Relaxed structures: P42/mnm ZnF2(100) on F-43m GaAs(110)

3 cells of ZnF2(100) on 2 of GaAs(110), with [01-1] along [001]; the film is strained by +4.2% and −1.5% in the plane and −1.7% along its normal. The learned potential PET-MAD placed the film on the substrate, for up to three pairs of terminations. DFT then relaxed up to 6 Å on each side of the interface, with the rest of the substrate held and the rest of the film rigid, and the same atoms of each slab alone.

The interface (24 As, 48 F, 24 Ga and 24 Zn atoms), relaxed in r2SCAN+rVV10:
120
Lattice="0 5.6497 0 -7.9899 0 0 0 0 56" pbc="T T F"
As -4.003 1.229 7.127
As -0.008 1.229 7.127
Ga -6 2.421 7.796
Ga -2.005 2.421 7.796
Ga -3.996 0.015 9.28
Ga -0.001 0.015 9.28
As -5.995 4.246 9.38
As -2 4.246 9.38
As -3.996 1.387 11.346
As -0.001 1.387 11.346
Ga -5.992 2.811 11.378
Ga -1.998 2.811 11.378
Ga -3.995 0 13.36
Ga 0 0 13.36
As -5.992 4.237 13.36
As -1.998 4.237 13.36
As -3.995 1.412 15.357
As 0 1.412 15.357
Ga -5.992 2.825 15.357
Ga -1.998 2.825 15.357
Ga -3.995 0 17.355
Ga 0 0 17.355
As -5.992 4.237 17.355
As -1.998 4.237 17.355
As -3.995 1.412 19.352
As 0 1.412 19.352
Ga -5.992 2.825 19.352
Ga -1.998 2.825 19.352
Ga -3.995 0 21.35
Ga 0 0 21.35
As -5.992 4.237 21.35
As -1.998 4.237 21.35
As -3.995 1.412 23.347
As 0 1.412 23.347
Ga -5.992 2.825 23.347
Ga -1.998 2.825 23.347
As -1.996 4.236 25.347
Ga -4.009 5.615 25.309
Ga -0.001 5.643 25.323
As -6.009 4.202 25.4
As -3.963 1.417 27.253
As -0.062 1.414 27.304
Ga -5.989 2.734 27.421
Ga -2.027 2.886 27.399
Ga -3.983 0.005 29.199
Ga -0.038 5.502 29.156
As -5.966 4.241 29.39
As -2.079 4.122 29.513
F -7.498 1.177 30.435
F -4.288 1.4 30.463
F -1.944 0.71 31.199
Zn -2.784 2.472 31.354
Zn -5.64 4.102 31.724
Zn -0.237 0.793 32.18
F -3.793 3.98 32.482
F -6.401 0.099 32.695
F -1.078 2.504 32.661
F -3.719 1.262 33.148
F -6.425 2.963 33.088
F -1.014 5.086 33.337
Zn -2.955 5.227 33.943
Zn -5.508 1.387 34.023
Zn -0.305 3.339 34.201
F -7.477 1.572 34.883
F -4.781 5.334 34.909
F -2.195 3.568 34.969
F -2.136 0.711 35.449
F -4.831 2.543 35.481
F -7.436 4.44 35.512
Zn -0.272 0.492 36.357
Zn -2.936 2.375 36.357
Zn -5.599 4.258 36.357
F -6.411 0.289 37.263
F -1.084 2.173 37.263
F -3.748 4.056 37.263
F -3.748 1.231 37.754
F -6.412 3.114 37.754
F -1.085 4.997 37.754
Zn -5.599 1.433 38.659
Zn -0.273 3.317 38.659
Zn -2.936 5.2 38.659
F -7.449 1.637 39.566
F -2.122 3.52 39.566
F -4.786 5.403 39.566
F -2.122 0.696 40.054
F -4.785 2.579 40.054
F -7.448 4.462 40.054
Zn -0.272 0.492 40.962
Zn -2.936 2.375 40.962
Zn -5.599 4.258 40.962
F -6.411 0.289 41.867
F -1.084 2.173 41.867
F -3.748 4.056 41.867
F -3.748 1.231 42.358
F -6.412 3.114 42.358
F -1.085 4.997 42.358
Zn -5.599 1.433 43.264
Zn -0.273 3.317 43.264
Zn -2.936 5.2 43.264
F -7.455 1.635 44.159
F -2.128 3.518 44.159
F -4.792 5.401 44.159
F -2.13 0.692 44.67
F -4.793 2.575 44.67
F -7.457 4.458 44.67
Zn -0.271 0.493 45.565
Zn -2.935 2.376 45.565
Zn -5.598 4.259 45.565
F -6.387 0.317 46.442
F -1.061 2.2 46.442
F -3.724 4.083 46.442
F -3.692 1.308 47.034
F -6.355 3.191 47.034
F -1.029 5.075 47.034
Zn -5.626 1.383 47.919
Zn -0.299 3.267 47.919
Zn -2.963 5.15 47.919
F -7.278 1.869 48.849
F -1.952 3.752 48.849
F -4.615 5.635 48.849

The strained slab of P42/mnm ZnF2(100) alone (48 F and 24 Zn atoms), relaxed in r2SCAN+rVV10:
72
Lattice="0 5.6497 0 -7.9899 0 0 0 0 32" pbc="T T F"
F -1.935 0.9 6.973
F -4.599 2.784 6.972
F -7.263 4.666 6.973
Zn -0.295 0.412 7.906
Zn -2.959 2.296 7.904
Zn -5.622 4.179 7.905
F -6.371 0.381 8.775
F -1.046 2.265 8.774
F -3.709 4.147 8.775
F -3.736 1.26 9.382
F -6.399 3.143 9.383
F -1.074 5.023 9.382
Zn -5.618 1.428 10.256
Zn -0.291 3.31 10.256
Zn -2.955 5.194 10.255
F -7.479 1.624 11.142
F -2.154 3.506 11.14
F -4.817 5.39 11.141
F -2.149 0.683 11.659
F -4.812 2.567 11.658
F -7.475 4.45 11.658
Zn -0.292 0.485 12.549
Zn -2.955 2.368 12.549
Zn -5.619 4.252 12.549
F -6.431 0.283 13.454
F -1.104 2.166 13.454
F -3.767 4.049 13.454
F -3.768 1.224 13.945
F -6.431 3.108 13.945
F -1.105 4.991 13.945
Zn -5.619 1.427 14.851
Zn -0.293 3.31 14.851
Zn -2.956 5.193 14.851
F -7.469 1.63 15.758
F -2.142 3.513 15.758
F -4.806 5.397 15.758
F -2.142 0.689 16.245
F -4.805 2.573 16.245
F -7.468 4.456 16.245
Zn -0.292 0.485 17.153
Zn -2.955 2.368 17.153
Zn -5.619 4.252 17.153
F -6.431 0.283 18.058
F -1.104 2.166 18.058
F -3.767 4.049 18.058
F -3.768 1.224 18.549
F -6.431 3.108 18.549
F -1.105 4.991 18.549
Zn -5.619 1.427 19.455
Zn -0.293 3.31 19.455
Zn -2.956 5.193 19.455
F -7.475 1.628 20.351
F -2.148 3.512 20.351
F -4.811 5.395 20.351
F -2.15 0.685 20.862
F -4.813 2.568 20.862
F -7.476 4.452 20.862
Zn -0.291 0.486 21.756
Zn -2.954 2.369 21.756
Zn -5.618 4.253 21.756
F -6.407 0.31 22.633
F -1.081 2.193 22.633
F -3.744 4.076 22.633
F -3.712 1.302 23.226
F -6.375 3.185 23.226
F -1.049 5.068 23.226
Zn -5.646 1.377 24.11
Zn -0.319 3.26 24.11
Zn -2.983 5.143 24.11
F -7.298 1.862 25.041
F -1.972 3.746 25.041
F -4.635 5.629 25.041
